Relaxed structures from a DFT study of these cases:
- HfCl4 adsorbed on a full inhibitor layer of butanal (bound by butanal → C4H7O* + ½ H2; 3.8 per nm²) on bare Ru(0001)
- the reaction HfCl4 → HfCl4* (between the inhibitors) at a full inhibitor layer of butanal (bound by butanal → C4H7O* + ½ H2; 3.8 per nm²) on bare Ru(0001)
- HfCl4 adsorbed on a full inhibitor layer of butanal (bound by butanal → C4H7O* + ½ H2; 3.8 per nm²), less one molecule per cell, on bare Ru(0001)
- the reaction HfCl4 → HfCl3* + Cl* at a full inhibitor layer of butanal (bound by butanal → C4H7O* + ½ H2; 3.8 per nm²), less one molecule per cell, on bare Ru(0001)

They can include metastable forms and reference structures, such as a clean host or a free molecule. Learned potentials proposed many of the starting structures, and made any amorphous part.

A slab (C20Cl4H35HfO5Ru100), relaxed in r2SCAN+rVV10 with the first 50 atoms held:
165
Lattice="13.485 0 0 -6.7425 11.6784 0 0 0 25" pbc="T T F"
Ru 0 1.557 6
Ru 2.697 1.557 6
Ru 5.394 1.557 6
Ru 8.091 1.557 6
Ru 10.788 1.557 6
Ru -1.349 3.893 6
Ru 1.348 3.893 6
Ru 4.045 3.893 6
Ru 6.742 3.893 6
Ru 9.439 3.893 6
Ru -2.697 6.229 6
Ru 0 6.229 6
Ru 2.697 6.229 6
Ru 5.394 6.229 6
Ru 8.091 6.229 6
Ru -4.046 8.564 6
Ru -1.349 8.564 6
Ru 1.348 8.564 6
Ru 4.045 8.564 6
Ru 6.742 8.564 6
Ru -5.394 10.9 6
Ru -2.697 10.9 6
Ru 0 10.9 6
Ru 2.697 10.9 6
Ru 5.394 10.9 6
Ru 1.348 0.779 8.126
Ru 4.045 0.779 8.126
Ru 6.742 0.779 8.126
Ru 9.439 0.779 8.126
Ru 12.136 0.779 8.126
Ru 0 3.114 8.126
Ru 2.697 3.114 8.126
Ru 5.394 3.114 8.126
Ru 8.091 3.114 8.126
Ru 10.788 3.114 8.126
Ru -1.349 5.45 8.126
Ru 1.348 5.45 8.126
Ru 4.045 5.45 8.126
Ru 6.742 5.45 8.126
Ru 9.439 5.45 8.126
Ru -2.697 7.786 8.126
Ru 0 7.786 8.126
Ru 2.697 7.786 8.126
Ru 5.394 7.786 8.126
Ru 8.091 7.786 8.126
Ru -4.046 10.121 8.126
Ru -1.349 10.121 8.126
Ru 1.348 10.121 8.126
Ru 4.045 10.121 8.126
Ru 6.742 10.121 8.126
Ru 2.693 1.544 10.225
Ru 10.78 1.547 10.24
Ru -0.007 1.555 10.239
Ru 8.103 1.552 10.241
Ru 1.339 3.886 10.225
Ru 5.384 6.232 10.226
Ru 4.041 8.566 10.238
Ru -5.398 10.893 10.24
Ru -2.701 10.89 10.244
Ru -0.004 10.898 10.245
Ru 2.7 10.902 10.222
Ru 5.379 1.556 10.27
Ru -1.352 3.901 10.253
Ru 4.062 3.894 10.256
Ru 6.733 3.898 10.26
Ru 9.438 3.903 10.264
Ru -2.696 6.241 10.29
Ru -0.008 6.228 10.265
Ru 2.695 6.247 10.264
Ru 8.093 6.221 10.253
Ru -4.03 8.544 10.252
Ru -1.371 8.557 10.255
Ru 1.366 8.556 10.264
Ru 6.745 8.559 10.257
Ru 5.373 10.904 10.258
Ru 2.686 3.131 12.248
Ru 1.396 0.809 12.268
Ru 3.965 0.78 12.307
Ru 6.742 0.76 12.265
Ru 12.129 0.765 12.284
Ru -0.058 3.079 12.347
Ru 8.121 3.114 12.273
Ru 10.807 3.091 12.275
Ru -1.291 5.436 12.334
Ru 4.057 5.433 12.306
Ru 1.358 5.458 12.28
Ru 6.704 5.483 12.298
Ru 0.031 7.808 12.297
Ru 5.416 7.757 12.301
Ru 8.065 7.753 12.294
Ru 1.369 10.142 12.25
Ru 4.072 10.131 12.305
Ru 6.762 10.135 12.286
Ru -1.331 10.155 12.297
Ru 5.37 3.078 12.37
Ru 9.418 5.472 12.36
Ru -2.635 7.757 12.429
Ru 2.719 7.791 12.408
Ru -4.124 10.081 12.364
Ru 9.354 0.804 12.469
O 2.523 0.618 14.083
H 7.196 10.766 14.139
H 6.984 0.788 14.196
C -1.243 2.743 14.234
Cl 2.759 4.508 14.179
H -0.135 8.4 14.233
C -1.186 8.86 14.202
C 8.076 0.477 14.264
H 11.188 3.149 14.272
O -0.611 5.064 14.258
C 4.012 8.629 14.294
O 4.21 9.937 14.318
C -5.35 10.141 14.276
O -1.238 10.159 14.328
C 8.91 1.64 14.399
O 8.313 2.881 14.353
C -4.202 10.983 14.394
C -0.311 3.801 14.458
H 4.913 7.982 14.464
H 11.879 0.616 14.594
Hf 7.053 4.458 14.645
C -2.192 7.946 14.646
C 2.73 8.066 14.592
H 2.007 8.865 14.715
Cl 9.212 5.632 14.849
H 7.43 8.15 14.798
Cl 5.295 2.723 14.853
H -3.114 8.452 14.911
H 0.007 1.2 15.012
C 12.432 1.469 15.038
H -3.37 10.675 15.029
H 9.739 1.599 15.101
H 0.565 3.595 15.078
H 0.926 10.207 15.074
C 7.888 9.028 15.275
C 1.439 11.122 15.365
H 2.491 10.88 15.529
H 1.69 6.462 15.578
H -0.608 6.89 15.635
H 3.445 6.381 15.72
C 2.594 7.062 15.709
H -4.658 8.683 15.708
H -2.132 6.076 15.798
C -1.677 7.059 15.772
H 6.016 9.864 15.99
Cl 6.098 5.806 16.369
C 6.972 9.523 16.395
H 6.46 0.158 16.475
C 11.996 1.631 16.498
H 10.975 2.007 16.585
C 0.779 11.643 16.642
H 7.436 10.359 16.926
H 12.054 0.677 17.026
H 7.987 0.896 16.974
H -0.838 2.347 17.003
C 2.527 7.802 17.047
C -1.914 7.776 17.103
H 1.652 8.457 17.093
H 6.777 8.722 17.109
H -1.481 8.781 17.1
H 3.418 8.418 17.199
H -2.983 7.873 17.312
H 0.872 10.913 17.448
H 2.462 7.093 17.876
H -1.463 7.216 17.926

A slab (C20Cl4H35HfO5Ru100), relaxed in r2SCAN+rVV10 with the first 50 atoms held:
165
Lattice="13.485 0 0 -6.7425 11.6784 0 0 0 25" pbc="T T F"
Ru 0 1.557 6
Ru 2.697 1.557 6
Ru 5.394 1.557 6
Ru 8.091 1.557 6
Ru 10.788 1.557 6
Ru -1.349 3.893 6
Ru 1.348 3.893 6
Ru 4.045 3.893 6
Ru 6.742 3.893 6
Ru 9.439 3.893 6
Ru -2.697 6.229 6
Ru 0 6.229 6
Ru 2.697 6.229 6
Ru 5.394 6.229 6
Ru 8.091 6.229 6
Ru -4.046 8.564 6
Ru -1.349 8.564 6
Ru 1.348 8.564 6
Ru 4.045 8.564 6
Ru 6.742 8.564 6
Ru -5.394 10.9 6
Ru -2.697 10.9 6
Ru 0 10.9 6
Ru 2.697 10.9 6
Ru 5.394 10.9 6
Ru 1.348 0.779 8.126
Ru 4.045 0.779 8.126
Ru 6.742 0.779 8.126
Ru 9.439 0.779 8.126
Ru 12.136 0.779 8.126
Ru 0 3.114 8.126
Ru 2.697 3.114 8.126
Ru 5.394 3.114 8.126
Ru 8.091 3.114 8.126
Ru 10.788 3.114 8.126
Ru -1.349 5.45 8.126
Ru 1.348 5.45 8.126
Ru 4.045 5.45 8.126
Ru 6.742 5.45 8.126
Ru 9.439 5.45 8.126
Ru -2.697 7.786 8.126
Ru 0 7.786 8.126
Ru 2.697 7.786 8.126
Ru 5.394 7.786 8.126
Ru 8.091 7.786 8.126
Ru -4.046 10.121 8.126
Ru -1.349 10.121 8.126
Ru 1.348 10.121 8.126
Ru 4.045 10.121 8.126
Ru 6.742 10.121 8.126
Ru 2.693 1.54 10.228
Ru 8.096 1.543 10.244
Ru 10.777 1.541 10.247
Ru -0.005 1.564 10.245
Ru -1.345 3.893 10.246
Ru 1.338 3.883 10.227
Ru 5.384 6.236 10.223
Ru -4.047 8.549 10.242
Ru -1.361 8.566 10.228
Ru 4.041 8.567 10.241
Ru -5.402 10.9 10.238
Ru 2.7 10.9 10.225
Ru 5.379 1.559 10.282
Ru 4.064 3.893 10.257
Ru 6.732 3.898 10.261
Ru 9.437 3.902 10.26
Ru -2.701 6.227 10.269
Ru 0.001 6.226 10.254
Ru 2.697 6.245 10.258
Ru 8.089 6.221 10.257
Ru 1.362 8.55 10.273
Ru 6.742 8.562 10.259
Ru -2.685 10.9 10.252
Ru -0.009 10.899 10.263
Ru 5.376 10.905 10.268
Ru 6.718 0.74 12.295
Ru 1.389 0.812 12.279
Ru 3.974 0.778 12.332
Ru 12.136 0.764 12.286
Ru 2.688 3.129 12.252
Ru 8.125 3.116 12.272
Ru 10.805 3.096 12.27
Ru -1.311 5.444 12.312
Ru 1.371 5.442 12.277
Ru 4.059 5.439 12.303
Ru 6.711 5.489 12.305
Ru -2.664 7.809 12.296
Ru -0.031 7.808 12.281
Ru 5.405 7.762 12.299
Ru 8.065 7.762 12.294
Ru -4.116 10.098 12.349
Ru -1.342 10.085 12.308
Ru 1.348 10.133 12.265
Ru 4.065 10.126 12.315
Ru 6.763 10.135 12.3
Ru -0.074 3.113 12.386
Ru 5.382 3.095 12.372
Ru 9.43 5.472 12.357
Ru 2.704 7.79 12.403
Ru 9.345 0.802 12.472
O -1.342 8.505 13.891
O 2.56 0.642 14.089
H 6.949 0.916 14.194
Cl 2.731 4.534 14.174
H 7.277 10.639 14.249
C 8.02 0.521 14.257
C -1.245 2.842 14.254
H 11.146 3.129 14.256
O -0.921 5.227 14.325
O 4.118 9.948 14.331
C -5.215 10.104 14.278
C 8.921 1.634 14.401
O 8.385 2.906 14.357
C 3.883 8.647 14.355
C -4.105 10.999 14.363
C -0.46 4.008 14.5
H 12.031 0.7 14.584
H 4.755 7.989 14.578
C 2.575 8.114 14.576
H 1.835 8.908 14.633
Hf 7.231 4.559 14.653
H 7.719 8.057 14.736
Cl 5.383 2.898 14.879
Cl 9.472 5.652 14.856
H 0.112 1.382 15.024
H -3.257 10.703 14.98
H 9.741 1.543 15.11
C 12.522 1.582 15.05
H 0.443 3.904 15.108
H 0.677 10.299 15.066
C -1.41 8.179 15.215
C 8.262 8.901 15.193
H -4.197 8.56 15.348
C 1.302 11.152 15.35
H -1.409 7.106 15.38
H 1.46 6.52 15.499
H 2.323 10.789 15.479
C 2.359 7.114 15.687
H 3.207 6.431 15.755
H -1.464 10.139 15.921
C -1.484 9.085 16.189
Cl 6.255 5.926 16.347
H 6.552 9.527 16.374
H 6.496 0.441 16.542
C 12.059 1.681 16.506
C 7.597 9.242 16.525
H 11.007 1.965 16.586
C 7.514 0.06 16.659
H 12.195 0.729 17.022
H 8.139 0.892 16.994
H -0.846 2.444 17.03
C 2.209 7.862 17.014
H 1.338 8.522 16.989
H -5.373 10.08 17.003
H 7.617 8.385 17.198
H 3.092 8.472 17.222
H 0.768 10.981 17.445
H -2.472 6.759 17.452
H -0.715 6.766 17.61
C -1.611 8.743 17.64
H 2.08 7.16 17.841
C -1.634 7.253 17.948
H -2.525 9.212 18.028
H -0.794 9.223 18.194
H -1.729 7.085 19.021

A slab (C20H35O5Ru100), relaxed in r2SCAN+rVV10 with the first 50 atoms held:
160
Lattice="13.485 0 0 -6.7425 11.6784 0 0 0 25" pbc="T T F"
Ru 0 1.557 6
Ru 2.697 1.557 6
Ru 5.394 1.557 6
Ru 8.091 1.557 6
Ru 10.788 1.557 6
Ru -1.349 3.893 6
Ru 1.348 3.893 6
Ru 4.045 3.893 6
Ru 6.742 3.893 6
Ru 9.439 3.893 6
Ru -2.697 6.229 6
Ru 0 6.229 6
Ru 2.697 6.229 6
Ru 5.394 6.229 6
Ru 8.091 6.229 6
Ru -4.046 8.564 6
Ru -1.349 8.564 6
Ru 1.348 8.564 6
Ru 4.045 8.564 6
Ru 6.742 8.564 6
Ru -5.394 10.9 6
Ru -2.697 10.9 6
Ru 0 10.9 6
Ru 2.697 10.9 6
Ru 5.394 10.9 6
Ru 1.348 0.779 8.126
Ru 4.045 0.779 8.126
Ru 6.742 0.779 8.126
Ru 9.439 0.779 8.126
Ru 12.136 0.779 8.126
Ru 0 3.114 8.126
Ru 2.697 3.114 8.126
Ru 5.394 3.114 8.126
Ru 8.091 3.114 8.126
Ru 10.788 3.114 8.126
Ru -1.349 5.45 8.126
Ru 1.348 5.45 8.126
Ru 4.045 5.45 8.126
Ru 6.742 5.45 8.126
Ru 9.439 5.45 8.126
Ru -2.697 7.786 8.126
Ru 0 7.786 8.126
Ru 2.697 7.786 8.126
Ru 5.394 7.786 8.126
Ru 8.091 7.786 8.126
Ru -4.046 10.121 8.126
Ru -1.349 10.121 8.126
Ru 1.348 10.121 8.126
Ru 4.045 10.121 8.126
Ru 6.742 10.121 8.126
Ru -0.004 1.547 10.245
Ru 2.691 1.552 10.24
Ru 10.786 1.552 10.238
Ru 1.354 3.892 10.232
Ru 0.009 6.224 10.231
Ru -4.045 8.543 10.244
Ru -1.361 8.567 10.219
Ru 4.043 8.565 10.235
Ru -5.395 10.9 10.237
Ru -2.684 10.897 10.245
Ru 2.703 10.898 10.244
Ru 5.383 1.559 10.271
Ru 8.085 1.561 10.251
Ru -1.351 3.889 10.254
Ru 4.05 3.889 10.266
Ru 6.736 3.893 10.259
Ru 9.429 3.889 10.26
Ru -2.708 6.222 10.267
Ru 2.695 6.238 10.266
Ru 5.397 6.225 10.264
Ru 8.082 6.222 10.259
Ru 1.361 8.554 10.263
Ru 6.747 8.562 10.255
Ru -0.014 10.906 10.269
Ru 5.374 10.899 10.269
Ru 1.4 0.798 12.291
Ru 3.983 0.809 12.343
Ru 6.733 0.776 12.321
Ru 12.13 0.76 12.284
Ru 2.721 3.134 12.272
Ru 5.369 3.132 12.3
Ru 10.793 3.134 12.287
Ru 8.125 3.153 12.339
Ru -1.301 5.444 12.299
Ru 1.292 5.437 12.316
Ru 4.057 5.403 12.304
Ru 6.734 5.443 12.302
Ru 9.428 5.465 12.29
Ru 8.103 7.74 12.306
Ru -2.671 7.783 12.312
Ru -0.042 7.817 12.27
Ru 5.418 7.754 12.323
Ru -4.101 10.092 12.343
Ru -1.351 10.095 12.3
Ru 1.348 10.122 12.277
Ru 4.066 10.112 12.335
Ru 6.768 10.146 12.297
Ru 9.377 0.783 12.388
Ru -0.05 3.062 12.359
Ru 2.702 7.751 12.38
O -1.34 8.423 13.907
O 2.536 0.589 14.12
O 0.05 5.244 14.113
C 8.109 0.577 14.2
H 7.037 1.012 14.192
H 5.097 7.85 14.208
C 4.07 8.414 14.157
O 8.687 2.928 14.309
O 4.142 9.715 14.349
C -5.188 10.025 14.26
H 7.292 10.541 14.266
C -0.911 3.017 14.4
C 0.191 3.919 14.367
C -4.093 10.943 14.368
C 9.02 1.656 14.463
H -1.899 3.508 14.474
H 3.987 5.696 14.534
C 2.953 7.599 14.546
H 7.946 7.878 14.502
H 0.944 10.16 14.609
H 12.1 0.929 14.736
H 1.118 3.636 14.875
H 2.156 8.151 15.046
H -3.233 10.656 14.974
H 9.864 1.453 15.13
H 2.316 5.637 15.1
C 3.226 6.24 15.139
C 8.317 8.755 15.08
C 1.427 11.035 15.093
H 0.256 1.394 15.158
C -0.783 1.737 15.196
H -1.182 6.832 15.187
C -1.323 7.909 15.17
H -4.134 8.51 15.345
H 2.469 10.752 15.252
H 6.408 9.113 16.045
H -1.586 9.724 16.157
C -1.461 8.651 16.268
C 7.439 8.877 16.324
H -0.311 11.612 16.266
C 0.728 11.311 16.422
C 12.257 1.924 16.647
C 3.751 6.325 16.572
H 4.689 6.884 16.61
H 11.235 2.306 16.702
H 7.975 0.448 16.945
H 7.439 7.948 16.897
H 3.928 5.331 16.985
H 7.804 9.68 16.969
H 0.737 10.428 17.064
H 12.301 0.981 17.195
H -0.581 2.646 17.151
H -2.072 6.057 17.24
H 3.029 6.839 17.212
H -0.324 6.273 17.282
C -1.262 6.586 17.747
C -1.448 8.095 17.657
H -2.381 8.379 18.162
H -0.657 8.596 18.231
H -1.248 6.262 18.788
